Relaxed surfaces of MoC (P-6m2)

Miller indices refer to the conventional cell with roughly a = 2.9 Å, c = 2.8 Å. A slab's termination, or an adsorbate's site, needn't be the most stable one. Unless it was free, the lattice is the bulk crystal's, which may come from another functional.

A (11-20) slab (6 C and 6 Mo atoms), relaxed in RPBE:
12
Lattice="2.8347 0 0 0 5.0718 0 0 0 21.9006" pbc="T T F"
Mo 0 4.973 7.384
C 1.417 3.515 7.464
C 1.417 0.848 8.754
Mo 0 2.525 8.758
C 1.417 3.369 10.221
Mo 0 5.057 10.225
C 1.417 0.833 11.68
Mo 0 2.522 11.675
C 1.417 3.384 13.146
Mo 0 5.061 13.142
C 1.417 0.979 14.437
Mo 0 2.437 14.517

A (11-20) slab with H added as an adsorbate (24 C, 1 H and 24 Mo atoms), relaxed in RPBE with the first 24 atoms held:
49
Lattice="5.6694 5.0718 0 -5.6694 5.0718 0 0 0 21.9006" pbc="T T F"
Mo -2.835 4.973 6.134
Mo 0 4.973 6.134
Mo 2.835 4.973 6.134
Mo 0 10.045 6.134
C -1.417 3.515 6.214
C 1.417 3.515 6.214
C -1.417 8.587 6.214
C 1.417 8.587 6.214
Mo 0 2.525 7.508
C -4.252 5.92 7.504
C -1.417 5.92 7.504
C 1.417 5.92 7.504
C 4.252 5.92 7.504
Mo -2.835 7.597 7.508
Mo 0 7.597 7.508
Mo 2.835 7.597 7.508
C -1.417 3.369 8.971
C 1.417 3.369 8.971
Mo -2.835 5.057 8.975
Mo 0 5.057 8.975
Mo 2.835 5.057 8.975
C -1.417 8.441 8.971
C 1.417 8.441 8.971
Mo 0 10.129 8.975
Mo 0.001 2.523 10.427
C -4.254 5.902 10.431
C -1.417 5.905 10.425
C 1.419 5.902 10.431
C 4.252 5.906 10.433
Mo -2.834 7.593 10.423
Mo -0.001 7.593 10.422
Mo 2.834 7.595 10.427
C -1.417 3.389 11.888
C 1.438 3.378 11.897
Mo -2.84 5.06 11.885
Mo 0.005 5.06 11.885
Mo 2.836 5.061 11.904
C -1.417 8.447 11.886
C 1.396 8.45 11.897
Mo -0.001 10.133 11.904
C -1.418 6.029 13.147
C -4.252 6.046 13.199
C 1.418 6.046 13.199
C 4.252 6.074 13.184
Mo 0.02 2.431 13.265
Mo -2.808 7.523 13.279
Mo -0.027 7.522 13.279
Mo 2.815 7.502 13.265
H -1.416 8.161 14.466

A (11-20) slab with H added as an adsorbate (24 C, 1 H and 24 Mo atoms), relaxed in RPBE with the first 24 atoms held:
49
Lattice="5.6694 5.0718 0 -5.6694 5.0718 0 0 0 21.9006" pbc="T T F"
Mo -2.835 4.973 6.134
Mo 0 4.973 6.134
Mo 2.835 4.973 6.134
Mo 0 10.045 6.134
C -1.417 3.515 6.214
C 1.417 3.515 6.214
C -1.417 8.587 6.214
C 1.417 8.587 6.214
Mo 0 2.525 7.508
C -4.252 5.92 7.504
C -1.417 5.92 7.504
C 1.417 5.92 7.504
C 4.252 5.92 7.504
Mo -2.835 7.597 7.508
Mo 0 7.597 7.508
Mo 2.835 7.597 7.508
C -1.417 3.369 8.971
C 1.417 3.369 8.971
Mo -2.835 5.057 8.975
Mo 0 5.057 8.975
Mo 2.835 5.057 8.975
C -1.417 8.441 8.971
C 1.417 8.441 8.971
Mo 0 10.129 8.975
Mo 0.003 2.519 10.421
C -4.252 5.901 10.443
C -1.417 5.902 10.429
C 1.417 5.903 10.425
C 4.252 5.902 10.429
Mo -2.838 7.591 10.421
Mo 0.002 7.594 10.423
Mo 2.833 7.594 10.423
C -1.418 3.372 11.887
C 1.417 3.373 11.898
Mo -2.826 5.061 11.892
Mo 0.004 5.064 11.893
Mo 2.831 5.064 11.893
C -1.417 8.444 11.887
C 1.417 8.457 11.91
Mo -0.009 10.133 11.892
C 1.417 6.039 13.184
C -1.429 6.053 13.19
C 4.263 6.052 13.19
Mo -0.048 2.483 13.259
C -4.252 5.987 13.323
Mo 0.006 7.509 13.27
Mo 2.828 7.509 13.27
Mo -2.788 7.555 13.259
H -4.252 5.514 14.335
